Relaxed structures: F-43m InP(110) on Pnma P2O5(100)

3 cells of InP(110) on 2 of P2O5(100), with [1-1-2] along [001]; the film is strained by −1.6% and −4.1% in the plane and +2.3% along its normal. The learned potential PET-MAD placed the film on the substrate, for up to three pairs of terminations. DFT then relaxed up to 6 Å on each side of the interface, with the rest of the substrate held and the rest of the film rigid, and the same atoms of each slab alone.

The interface (33 In, 80 O and 65 P atoms), relaxed in r2SCAN+rVV10:
178
Lattice="0 7.0947 0 -9.7751 0 0 0 0 56" pbc="T T F"
O -6.124 6.561 6.703
O -1.236 6.561 6.703
P -6.109 5.934 7.997
P -1.222 5.934 7.997
O -9.769 4.971 8.279
O -7.324 4.96 8.295
O -4.882 4.971 8.279
O -2.437 4.96 8.295
O -6.11 2.228 8.403
O -1.222 2.228 8.403
P -8.553 4.912 9.286
P -3.665 4.912 9.286
O -6.108 6.874 9.281
O -1.22 6.874 9.281
P -6.11 1.339 9.539
P -1.223 1.339 9.539
O -8.558 3.374 9.637
O -3.67 3.374 9.637
O -8.556 5.878 10.361
O -3.668 5.878 10.361
O -9.767 1.429 10.53
O -7.342 1.428 10.528
O -4.88 1.429 10.53
O -2.454 1.428 10.528
P -8.555 2.371 10.847
P -3.667 2.371 10.847
O -6.11 4.155 11.198
O -1.222 4.155 11.198
O -8.554 2.894 12.204
O -3.667 2.894 12.204
P -6.109 4.648 12.566
P -1.221 4.648 12.566
O -7.324 5.58 12.914
O -4.895 5.58 12.914
O -2.437 5.58 12.914
O -0.007 5.58 12.914
O -6.109 1.127 12.997
O -1.222 1.127 12.997
O -6.109 3.616 13.745
O -1.222 3.616 13.745
P -8.553 5.626 13.894
P -3.666 5.626 13.894
P -6.109 2.079 14.078
P -1.222 2.079 14.078
O -8.553 0.069 14.227
O -3.666 0.069 14.227
O -8.553 4.675 14.976
O -3.666 4.675 14.976
O -9.768 2.033 15.059
O -7.338 2.033 15.059
O -4.88 2.033 15.059
O -2.451 2.033 15.059
P -8.553 1.107 15.399
P -3.666 1.107 15.399
O -6.109 6.475 15.727
O -1.222 6.475 15.727
O -8.553 0.62 16.769
O -3.666 0.62 16.769
P -6.109 5.988 17.097
P -1.222 5.988 17.097
O -7.324 5.062 17.437
O -4.895 5.062 17.437
O -2.437 5.062 17.437
O -0.007 5.062 17.437
O -6.109 2.42 17.52
O -1.222 2.42 17.52
O -6.109 7.026 18.268
O -1.222 7.026 18.268
P -8.553 5.016 18.417
P -3.666 5.016 18.417
P -6.109 1.468 18.602
P -1.222 1.468 18.602
O -8.553 3.479 18.751
O -3.666 3.479 18.751
O -8.553 5.967 19.499
O -3.666 5.967 19.499
O -9.768 1.515 19.582
O -7.338 1.515 19.582
O -4.88 1.515 19.582
O -2.451 1.515 19.582
P -8.553 2.445 19.93
P -3.665 2.447 19.932
O -1.26 4.255 20.206
O -6.082 4.104 20.361
O -8.566 2.943 21.297
O -3.651 2.937 21.302
P -1.233 4.76 21.571
P -6.107 4.654 21.709
O -0.013 5.693 21.875
O -7.319 5.615 21.957
O -4.906 5.621 22.023
O -2.444 5.686 21.955
O -1.235 1.209 22.057
O -6.103 1.204 22.207
O -1.178 3.733 22.749
P -8.581 5.754 22.899
O -6.135 3.683 22.957
P -3.652 5.732 22.978
O -8.549 0.225 23.116
P -1.221 2.205 23.105
O -3.681 0.197 23.265
P -6.14 2.137 23.31
O -2.494 2.234 24.033
O -8.636 4.865 24.034
O -0.02 2.128 24.118
O -3.61 4.832 24.104
O -7.361 2.033 24.311
O -4.925 2.06 24.333
P -8.645 1.091 24.456
P -3.599 1.214 24.478
O -8.804 0.317 25.656
O -3.346 0.659 25.785
P -6.192 0.302 27.562
P -9.405 2.782 27.55
P -2.914 4.963 27.561
In -3.783 0.128 28.145
In -7.031 2.543 28.238
In -0.525 4.994 28.215
In -0.305 1.753 29.805
In -3.536 4.032 29.842
In -6.827 6.434 29.835
P -2.805 1.621 29.92
P -6.044 4.036 29.974
P -9.325 6.447 29.981
P -6.066 0.454 32.019
P -9.337 2.831 32.015
P -2.818 5.173 32.022
In -3.555 0.491 32.067
In -6.829 2.856 32.085
In -0.315 5.235 32.082
P -2.8 1.665 34.176
In -0.3 1.698 34.176
P -6.058 4.03 34.176
In -3.558 4.063 34.176
P -9.317 6.395 34.176
In -6.817 6.428 34.176
P -6.058 0.483 36.305
In -3.558 0.516 36.305
P -9.317 2.848 36.305
In -6.817 2.881 36.305
P -2.8 5.213 36.305
In -0.3 5.246 36.305
P -2.8 1.665 38.433
In -0.3 1.698 38.433
P -6.058 4.03 38.433
In -3.558 4.063 38.433
P -9.317 6.395 38.433
In -6.817 6.428 38.433
P -6.058 0.483 40.562
In -3.558 0.516 40.562
P -9.317 2.848 40.562
In -6.817 2.881 40.562
P -2.8 5.213 40.562
In -0.3 5.246 40.562
P -2.8 1.665 42.69
In -0.3 1.698 42.69
P -6.058 4.03 42.69
In -3.558 4.063 42.69
P -9.317 6.395 42.69
In -6.817 6.428 42.69
P -6.073 0.454 44.841
In -3.566 0.493 44.782
P -9.331 2.819 44.841
In -6.825 2.858 44.782
P -2.814 5.184 44.841
In -0.308 5.223 44.782
P -2.802 1.659 46.908
P -6.061 4.024 46.908
P -9.319 6.388 46.908
In -0.302 1.695 47.029
In -3.561 4.06 47.029
In -6.819 6.425 47.029
In -3.79 0.163 48.638
In -7.048 2.527 48.638
In -0.532 4.892 48.638
P -6.167 0.31 49.32
P -9.426 2.675 49.32
P -2.909 5.04 49.32

The strained slab of F-43m InP(110) alone (33 In and 33 P atoms), relaxed in r2SCAN+rVV10:
66
Lattice="0 7.0947 0 -9.7751 0 0 0 0 35.84" pbc="T T F"
P -6.179 0.309 7.024
P -9.438 2.675 7.024
P -2.921 5.039 7.023
In -3.796 0.17 7.703
In -7.054 2.535 7.703
In -0.538 4.9 7.703
In -0.304 1.711 9.309
In -3.563 4.075 9.309
In -6.821 6.44 9.309
P -2.809 1.669 9.445
P -6.067 4.034 9.445
P -9.325 6.398 9.445
P -6.08 0.454 11.505
P -9.339 2.819 11.505
P -2.822 5.184 11.505
In -3.572 0.496 11.567
In -6.831 2.861 11.567
In -0.314 5.226 11.567
P -2.806 1.668 13.663
In -0.306 1.701 13.663
P -6.064 4.033 13.663
In -3.564 4.066 13.663
P -9.323 6.398 13.663
In -6.823 6.431 13.663
P -6.064 0.486 15.792
In -3.564 0.519 15.792
P -9.323 2.85 15.792
In -6.823 2.884 15.792
P -2.806 5.215 15.792
In -0.306 5.248 15.792
P -2.806 1.668 17.92
In -0.306 1.701 17.92
P -6.064 4.033 17.92
In -3.564 4.066 17.92
P -9.323 6.398 17.92
In -6.823 6.431 17.92
P -6.064 0.486 20.048
In -3.564 0.519 20.049
P -9.323 2.85 20.048
In -6.823 2.884 20.049
P -2.806 5.215 20.048
In -0.306 5.248 20.049
P -2.806 1.668 22.177
In -0.306 1.701 22.177
P -6.064 4.033 22.177
In -3.564 4.066 22.177
P -9.323 6.398 22.177
In -6.823 6.431 22.177
P -6.079 0.456 24.328
In -3.572 0.496 24.269
P -9.337 2.821 24.328
In -6.831 2.861 24.269
P -2.821 5.186 24.328
In -0.314 5.226 24.269
P -2.808 1.661 26.395
P -6.067 4.026 26.395
P -9.325 6.391 26.395
In -0.308 1.698 26.516
In -3.567 4.063 26.516
In -6.825 6.428 26.516
In -3.796 0.165 28.125
In -7.055 2.53 28.125
In -0.538 4.895 28.125
P -6.173 0.313 28.807
P -9.432 2.678 28.807
P -2.915 5.043 28.807
